Relaxed structures: amorphous Zr65W35 oxide

A learned potential made each cell by melting and quenching, and DFT then relaxed it at 0 K.

A cell of the glass, with its volume free (O68W10Zr19), relaxed in r2SCAN+rVV10:
97
Lattice="11.0542 0 0 0 11.0542 0 0 0 11.0542" pbc="T T T"
O 10.476 9.488 0.145
O 2.928 6.297 0.29
O 0.473 6.504 0.278
Zr 4.195 1.172 0.362
O 2.093 1.293 0.411
O 0.53 3.712 0.514
W 7.973 5.997 0.508
W 3.405 8.008 0.503
O 10.527 1.044 0.574
O 7.948 10.004 0.578
O 6.191 5.979 0.787
O 9.161 7.413 0.796
O 3.76 10.082 1.134
Zr 0.383 8.147 1.511
Zr 6.036 10.081 1.473
O 4.895 8.057 1.719
O 3.472 2.785 1.842
Zr 9.522 10.693 1.815
O 5.435 0.876 1.93
O 0.974 10.398 1.899
O 8.856 3.062 1.991
Zr 1.107 1.599 2.163
O 2.301 8.116 2.203
O 8.048 5.812 2.394
O 7.263 8.325 2.678
O 2.418 5.145 2.821
Zr 6.013 6.766 2.82
O 9.973 9.051 2.849
O 10.891 6.674 2.944
O 5.305 4.728 3.046
Zr 2.851 10.079 3.045
O 7.691 11.031 2.974
W 3.705 3.959 3.138
O 10.307 1.137 3.152
O 2.408 0.905 3.41
O 0.538 3.246 3.393
Zr 9.012 7.347 3.473
W 9.647 2.956 3.573
O 5.064 10.097 3.685
O 9.733 4.672 4.211
Zr 0.77 5.3 4.192
W 6.473 11.039 4.359
O 7.354 6.676 4.632
O 4.854 7.046 4.645
O 3.353 3.267 4.747
O 8.547 2.301 4.823
O 2.636 9.256 4.784
O 6.049 1.549 5.14
O 2 6.488 5.103
O 9.89 7.447 5.453
O 7.148 10.038 5.585
O 6.043 4.574 5.859
W 6.125 6.328 5.943
Zr 3.085 7.84 5.981
O 0.804 4.359 6.073
O 2.842 0.745 6.304
O 10.255 10.155 6.442
Zr 2.335 2.73 6.524
Zr 7.23 2.789 6.497
W 10.527 8.431 6.823
O 0.337 2.104 6.916
O 8.706 4.061 6.973
O 1.18 8.076 7.042
O 4.776 7.122 7.123
O 7.225 6.79 7.291
O 3.407 4.331 7.373
O 3.443 9.44 7.436
O 8.04 1.275 7.529
Zr 10.544 3.933 7.552
Zr 10.126 0.719 7.843
W 3.595 0.119 7.89
O 5.363 0.33 7.864
O 5.835 3.049 7.952
O 3.197 2.103 8.284
O 9.782 8.006 8.385
W 4.429 3.818 8.849
O 0.588 10.958 8.798
Zr 5.922 7.428 8.862
O 10.109 2.522 9.039
O 0.362 5.059 9.078
O 6.944 9.183 9.064
Zr 7.053 0.254 9.19
O 5.227 5.4 9.216
O 9.019 10.617 9.166
O 3.144 10.973 9.674
O 2.778 4.251 9.954
O 7.649 6.965 9.961
O 4.495 8.182 10.108
Zr 8.788 8.798 10.122
O 4.808 2.714 10.32
O 7.773 1.667 10.484
W 1.288 5.028 10.634
Zr 1.195 10.726 10.634
O 5.661 10.929 10.664
O 8.72 4.574 10.798
O 1.869 8.748 10.817
Zr 9.363 2.594 10.903

A cell of the glass, with its volume free (O71W11Zr19), relaxed in r2SCAN+rVV10:
101
Lattice="11.1831 0 0 0 11.1831 0 0 0 11.1831" pbc="T T T"
O 0.433 2.191 0.002
O 4.901 8.261 0.111
O 9.711 0.358 0.471
O 7.029 1.738 0.511
O 2.646 6.992 0.451
O 1.341 11.029 0.57
O 5.692 4.465 0.811
O 0.13 8.246 1.026
O 7.23 10.309 0.985
W 9.531 7.9 1.284
W 8.238 0.674 1.386
Zr 0.92 6.356 1.431
O 7.56 7.795 1.35
O 9.955 6.174 1.599
O 1.426 4.277 1.666
Zr 3.895 7.926 1.949
O 4.757 2.434 2.005
O 8.903 2.211 2.347
O 2.493 9.356 2.286
W 1.616 10.987 2.324
O 1.948 1.638 2.419
W 5.085 4.179 2.484
O 4.454 5.962 2.541
O 9.389 8.788 2.849
O 5.161 9.346 2.836
Zr 7.125 9.087 2.975
O 1.903 6.605 3.095
O 0.017 10.9 3.072
O 8.253 11.064 3.112
O 6.463 4.286 3.577
O 3.434 3.96 3.681
O 6.815 7.227 3.894
O 2.862 0.021 4.038
O 3.835 7.802 4.182
Zr 2.671 2.064 4.263
Zr 9.061 2.573 4.256
Zr 3.306 5.909 4.443
O 10.923 3.44 4.54
Zr 9.753 10.186 4.584
O 7.155 2.051 4.746
O 0.17 8.871 4.668
Zr 4.147 9.643 4.847
O 5.704 10.977 4.768
O 8.734 4.651 4.938
O 7.945 9.357 4.901
O 11.122 6.337 4.963
O 4.43 2.052 5.192
Zr 6.94 5.834 5.186
O 9.737 0.937 5.282
W 10.519 4.86 5.693
W 5.968 1.279 5.82
O 4.943 5.408 5.759
W 1.165 7.99 5.878
O 1.627 1.883 6.011
O 2.209 6.467 6.026
O 2.411 9.237 6.132
O 5.276 8.924 6.373
O 7.638 7.194 6.55
O 7.279 0.206 6.847
Zr 7.16 9.216 6.76
O 9.654 9.976 6.782
O 8.794 2.844 6.922
O 0.659 4.259 6.885
O 6.073 2.635 7.148
O 4.566 0.301 7.234
O 9.771 5.566 7.229
O 0.151 7.928 7.313
Zr 9.26 0.774 7.434
O 6.964 4.953 7.406
O 3.238 3.371 7.583
Zr 4.899 4.573 7.696
W 1.684 2.386 7.773
O 11.096 1.582 8.223
W 7.657 3.245 8.362
Zr 8.128 6.419 8.473
O 7.992 8.609 8.596
O 2.359 1.021 8.708
Zr 0.296 5.593 8.704
O 4.463 6.109 8.81
Zr 10.128 8.965 8.779
O 1.81 6.748 8.921
W 4.386 10.853 8.895
O 7.969 1.644 9.05
O 3.288 9.444 9.106
O 1.212 3.674 9.172
O 5.928 9.983 9.154
O 9.545 10.915 9.174
O 8.65 4.395 9.311
O 10.001 6.905 9.305
O 5.931 3.547 9.392
O 0.583 9.752 9.528
Zr 3.435 7.466 9.817
O 6.966 6.758 10.027
Zr 0.066 0.366 10.093
O 4.535 0.857 10.243
Zr 6.948 8.608 10.623
O 0.555 5.256 10.784
O 9.137 8.767 10.847
O 3.233 3.29 10.935
Zr 5.287 2.612 11.097
W 1.475 3.609 11.178

A cell of the glass, with its volume free (O70W10Zr20), relaxed in r2SCAN+rVV10:
100
Lattice="11.0934 0 0 0 11.0934 0 0 0 11.0934" pbc="T T T"
O 4.9 3.967 0.627
O 10.269 5.258 0.56
O 9.88 10.432 0.583
O 1.262 3.295 0.72
O 7.121 5.669 0.716
O 10.402 7.821 1.046
O 1.335 10.223 1.101
O 3.891 6.231 1.231
O 3.823 9.254 1.261
Zr 9.108 0.939 1.614
Zr 8.883 6.563 1.737
O 7.143 10.434 1.749
O 0.036 1.288 1.837
O 8.928 3.26 1.815
Zr 5.629 5.347 2.092
O 1.641 7.833 2.143
W 3.407 7.829 2.122
Zr 11.062 9.363 2.177
O 5.748 7.66 2.32
O 6.154 3.344 2.641
O 8.273 8.174 2.726
Zr 1.427 2.349 2.89
O 3.252 3.154 2.93
W 6.662 9.185 2.887
O 7.525 5.414 3.182
O 9.672 10.663 3.19
O 2.383 0.451 3.318
W 7.99 3.43 3.308
O 8.048 1.545 3.444
O 10.214 6.246 3.388
O 5.169 9.985 3.639
O 0.503 3.908 3.682
O 3.645 7.735 3.953
O 5.046 5.353 4.085
O 0.814 9.507 4.18
Zr 4.633 3.151 4.297
O 9.178 4.069 4.512
W 10.97 5.311 4.732
O 7.272 9.677 4.703
Zr 8.718 0.118 4.89
O 1.021 1.601 4.933
O 1.499 6.06 4.904
W 1.783 10.843 4.864
O 4.546 1.362 4.987
O 6.755 3.398 5.019
Zr 6.907 5.548 5.401
Zr 3.5 6.349 5.412
O 7.904 7.205 5.438
O 3.242 10.17 5.627
Zr 5.317 10.721 5.554
O 3.467 4.193 5.804
O 7.011 0.757 6.047
O 9.454 1.609 6.042
O 10.21 6.194 6.218
O 9.37 9.826 6.219
O 0.045 3.953 6.361
O 5.38 6.321 6.459
O 0.791 10.948 6.6
Zr 7.538 2.611 6.816
Zr 7.868 8.538 6.796
Zr 0.274 2.029 6.863
O 7.997 4.664 6.898
O 3.209 7.584 6.93
O 5.894 9.173 7.001
O 5.394 3.027 7.128
O 2.3 2.38 7.422
W 3.728 3.466 7.598
O 4.445 0.426 7.726
Zr 9.981 4.98 7.821
Zr 10.495 10.181 7.9
Zr 4.843 7.693 7.989
O 9.276 2.835 8.18
O 3.501 5.168 8.253
O 7.049 7.186 8.338
O 9.355 8.448 8.302
O 10.794 0.965 8.692
O 7.055 2.11 8.813
O 8.602 10.973 8.827
O 0.278 3.771 9.154
O 10.903 6.267 9.175
O 4.091 9.248 9.286
W 3.952 11.018 9.331
O 8.557 5.154 9.398
W 8.825 1.537 9.456
O 4.042 3.029 9.462
O 6.131 4.529 9.642
O 0.276 9.534 9.62
O 2.285 0.451 9.728
W 7.151 6.112 9.869
O 5.144 6.777 9.902
Zr 10.224 7.874 10.067
Zr 3.991 5.148 10.334
O 5.071 0.69 10.53
Zr 5.886 2.582 10.529
O 2.003 5.625 10.601
O 10.034 1.816 10.832
W 0.561 4.546 10.759
O 8.302 7.411 10.75
Zr 0.502 0.266 10.876
O 7.676 1.62 11.082

A cell of the glass, with its volume free (O71W11Zr19), relaxed in r2SCAN+rVV10:
101
Lattice="11.4549 0 0 0 11.4549 0 0 0 11.4549" pbc="T T T"
O 7.36 8.305 0.128
Zr 7.561 3.291 0.211
O 2.679 5.898 0.306
O 0.292 4.176 0.449
O 7.19 5.364 0.51
Zr 5.875 9.887 0.77
O 2.17 9.027 0.878
O 3.186 2.924 1.13
O 4.884 8.197 1.197
O 8.938 10.965 1.403
Zr 4.765 1.906 1.664
O 5.084 11.44 1.662
O 9.052 3.497 1.756
O 11.33 10.26 1.894
O 6.616 2.708 2.037
O 4.825 5.147 2.242
W 1.607 10.137 2.163
Zr 10.898 4.142 2.265
O 2.319 0.355 2.354
O 6.905 9.533 2.52
O 10.628 6.011 2.767
O 0.772 2.997 3.251
Zr 9.758 10.978 3.292
Zr 7.963 2.949 3.52
O 8.861 1.231 3.599
O 4.035 2.13 3.72
O 1.857 9.344 3.711
W 5.354 5.666 3.793
O 5.867 7.405 3.823
O 6.994 4.917 3.875
Zr 1.767 1.543 4.061
W 7.148 8.916 4.149
O 0.08 0.251 4.161
O 3.408 6.559 4.247
O 8.394 7.593 4.19
O 9.816 3.667 4.37
Zr 10.379 7.065 4.372
O 10.72 9.099 4.367
O 8.366 10.199 4.61
O 6.505 2.592 5.001
O 0.789 6.478 4.985
O 4.699 4.497 5.158
O 5.877 9.477 5.348
W 4.744 2.611 5.381
Zr 0.651 10.049 5.52
O 2.121 11.438 5.593
W 2.438 6.877 5.714
O 2.632 2.486 5.755
O 9.714 5.741 5.86
O 4.889 0.856 6.005
W 10.041 3.789 6.184
O 1.661 8.502 6.261
O 9.444 2.167 6.677
O 0.269 3.774 6.701
O 3.99 7.423 6.679
O 2.412 5.458 6.857
O 6.923 7.048 6.888
Zr 5.564 8.461 7.044
Zr 3.251 0.655 7.114
O 9.561 8.251 7.084
O 10.879 10.605 7.178
O 4.324 2.973 7.325
O 3.681 10.092 7.384
Zr 8.686 6.41 7.533
O 7.517 9.842 7.463
O 8.764 4.281 7.577
Zr 2.26 3.731 7.78
W 9.363 9.868 7.922
O 1.739 1.732 8.113
O 6.805 1.691 8.197
O 10.468 6.04 8.624
O 8.758 0.168 8.69
Zr 6.576 11.19 8.731
Zr 8.635 2.479 8.754
O 4.59 0.572 8.921
O 5.424 9.377 8.89
O 10.759 2.07 9.063
O 1.982 10.986 9.231
Zr 5.269 2.676 9.282
W 3.496 9.912 9.252
O 1.06 4.497 9.438
O 7.875 6.597 9.449
O 2.835 8.274 9.49
W 0.663 1.042 9.607
O 3.465 3.676 9.568
O 6.993 3.696 9.646
O 9.517 9.363 9.609
W 10.853 5.187 10.164
O 9.397 4.102 10.345
O 5.154 6.78 10.334
O 11.109 11.314 10.543
O 7.003 10.819 10.649
O 8.546 1.699 10.788
O 1.449 1.921 10.872
W 6.86 6.762 10.889
O 4.17 10.089 10.926
Zr 9.07 11.161 10.964
O 5.624 2.279 11.239
O 10.755 6.522 11.24
Zr 2.274 4.023 11.275
Zr 3.464 7.62 11.453

A cell of the glass, with its volume free (O70W10Zr20), relaxed in r2SCAN+rVV10:
100
Lattice="11.1099 0 0 0 11.1099 0 0 0 11.1099" pbc="T T T"
O 0.711 10.199 0.089
O 9.218 9.888 0.582
O 6.473 1.421 0.724
Zr 0.229 5.661 0.821
Zr 5.24 2.886 0.856
W 10.336 0.113 0.952
O 3.377 1.892 0.99
O 1.019 1.2 1.053
O 5.509 9.069 1.059
O 4.38 4.956 1.31
O 6.965 5.872 1.377
Zr 1.207 8.615 1.467
O 3.058 9.528 1.625
O 1.461 4.012 1.661
O 10.425 7.34 1.879
W 1.928 2.415 2.187
O 1.867 6.914 2.416
O 9.697 0.668 2.575
O 6.236 3.468 2.614
O 10.45 4.933 2.69
W 4.641 9.069 2.681
O 0.25 10.028 2.66
Zr 6 5.575 3.085
O 4.649 7.306 3.14
O 0.576 1.976 3.399
W 9.818 6.505 3.445
O 6.177 9.677 3.423
O 3.146 2.425 3.514
O 8.068 6.751 3.545
O 7.351 0.92 3.89
O 8.786 3.275 3.98
W 7.085 2.654 4.124
O 4.172 4.945 4.07
Zr 2.663 6.232 4.136
O 3.677 9.77 4.125
W 10.717 11.062 4.159
O 1.501 4.626 4.358
O 10.709 7.707 4.487
Zr 10.961 3.488 4.732
O 6.803 4.727 4.752
O 5.313 2.347 4.9
O 9.497 9.921 4.932
O 10.001 1.401 5.088
O 9.95 5.437 5.126
Zr 7.271 10.139 5.077
O 1.079 10.933 5.112
Zr 3.389 3.383 5.369
O 3.092 7.653 5.646
O 7.277 8.34 5.786
O 1.521 2.599 5.986
O 7.485 2.539 6.075
O 5.601 10.56 6.138
Zr 8.257 4.645 6.216
Zr 3.649 9.747 6.179
O 2.878 5.245 6.336
Zr 9.597 7.911 6.316
O 3.595 0.802 6.545
O 9.914 3.347 6.563
O 7.967 0.274 6.713
Zr 5.627 1.462 6.808
O 5.408 6.062 6.946
W 9.251 1.562 7.011
O 4.57 3.275 7.102
O 8.405 6.473 7.082
Zr 1.659 0.888 7.23
W 3.591 6.631 7.269
O 10.706 0.603 7.423
O 2.014 9.956 7.39
O 11.046 7.94 7.492
O 4.573 8.386 7.578
Zr 6.666 7.554 7.734
O 8.465 8.845 7.902
O 7.552 4.249 7.98
O 2.25 7.195 8.316
O 8.916 2.138 8.634
Zr 5.707 4.19 8.601
O 6.156 1.969 8.691
O 3.99 5.546 8.858
Zr 1.016 8.665 9.106
O 1.957 1.218 9.152
O 6.482 8.804 9.349
O 10.293 9.636 9.346
O 6.482 6.13 9.351
W 8.577 9.262 9.715
O 7.757 10.88 9.826
O 2.717 9.458 9.912
Zr 7.579 1.736 10.212
O 4.397 3.708 10.262
Zr 4.752 9.197 10.295
O 4.499 0.015 10.44
O 8.537 7.621 10.487
O 6.915 3.721 10.641
O 1.931 5.221 10.725
Zr 2.532 0.295 10.763
W 3.671 5.462 10.771
Zr 7.841 5.642 10.774
O 9.811 5.095 10.947
O 3.976 7.213 10.878
O 0.77 7.529 10.891
O 9.582 1.37 11.069

A cell of the glass, with its volume free (O71W11Zr19), relaxed in r2SCAN+rVV10:
101
Lattice="11.0828 0 0 0 11.0828 0 0 0 11.0828" pbc="T T T"
O 5.112 10.531 0.062
O 0.636 6.52 0.226
O 1.595 9.292 0.224
O 7.584 6.486 0.313
O 4.789 5.227 0.432
O 0.223 3.096 0.489
O 6.702 1.648 0.672
O 4.024 1.71 0.684
O 3.12 7.179 1.127
W 1.469 7.788 1.145
Zr 1.845 0.099 1.225
O 10.148 8.371 1.171
Zr 6.707 10.634 1.307
O 8.889 10.827 1.354
Zr 10.185 1.419 1.53
O 9.541 5.338 1.777
O 6.569 4.092 2.087
O 7.541 8.854 2.133
Zr 5.386 2.346 2.195
Zr 3.904 5.594 2.316
O 0.277 10.547 2.332
O 1.141 1.788 2.417
O 8.851 2.791 2.379
O 5.277 7.196 2.429
O 3.659 3.546 2.536
O 2.98 9.956 2.515
W 8.22 4.554 2.73
O 1.854 5.387 2.754
O 6.659 0.858 2.91
O 1.093 7.864 2.93
Zr 9.698 9.48 2.912
O 7.579 6.335 3.319
W 6.606 7.857 3.418
O 5.447 9.637 3.474
O 9.578 0.631 3.554
O 4.02 1.09 3.627
Zr 1.837 3.374 3.551
O 10.061 7.134 3.908
W 3.833 10.473 4.048
O 4.912 5.24 4.09
W 0.612 6.36 4.136
Zr 8.037 1.849 4.325
O 5.908 2.767 4.324
O 0.202 4.612 4.313
O 8.346 4.056 4.433
O 8.113 8.876 4.512
O 2.557 6.716 4.713
O 10.653 9.611 4.761
Zr 0.031 0.551 5.035
O 2.263 10.432 5.107
O 1.334 2.169 5.216
O 2.967 4.065 5.211
O 6.03 7.707 5.2
W 5.043 3.944 5.407
O 7.319 0.469 5.611
O 9.468 1.817 5.734
O 4.606 10.114 5.835
O 0.484 6.903 5.931
Zr 9.659 8.129 5.896
Zr 6.695 9.685 6.132
O 6.488 4.485 6.308
W 2.658 6.297 6.502
O 4.359 2.709 6.627
O 4.374 5.77 6.639
O 8.387 6.752 6.559
Zr 6.506 6.491 6.923
O 8.745 9.55 6.885
O 10.837 0.264 6.952
Zr 2.358 2.858 6.956
Zr 2.867 10.083 7.197
Zr 8.736 0.582 7.309
O 2.819 7.855 7.32
O 2.218 0.877 7.407
O 1.813 4.95 7.385
O 6.03 8.338 7.715
O 6.849 10.746 7.943
O 8.092 2.214 8.428
O 1.359 9.732 8.434
O 0.678 2.642 8.646
O 4.178 10.709 8.727
O 6.171 5.749 8.802
Zr 0.64 0.408 8.889
O 3.416 2.546 9.048
O 9.681 11.044 9.074
Zr 5.904 9.652 9.34
O 5.824 1.605 9.528
O 9.481 8.037 9.733
O 10.2 5.059 9.773
W 4.064 1.199 9.966
W 0.508 3.894 10.014
W 7.478 2.422 10.139
O 2.019 4.678 10.175
O 2.313 0.515 10.316
O 7.124 4.111 10.435
O 5.432 7.761 10.376
O 7.516 9.939 10.544
W 6.042 6.105 10.552
Zr 9.53 9.816 10.646
O 9.065 2.048 10.895
Zr 9.65 6.61 11.045
O 0.041 0.306 11.065
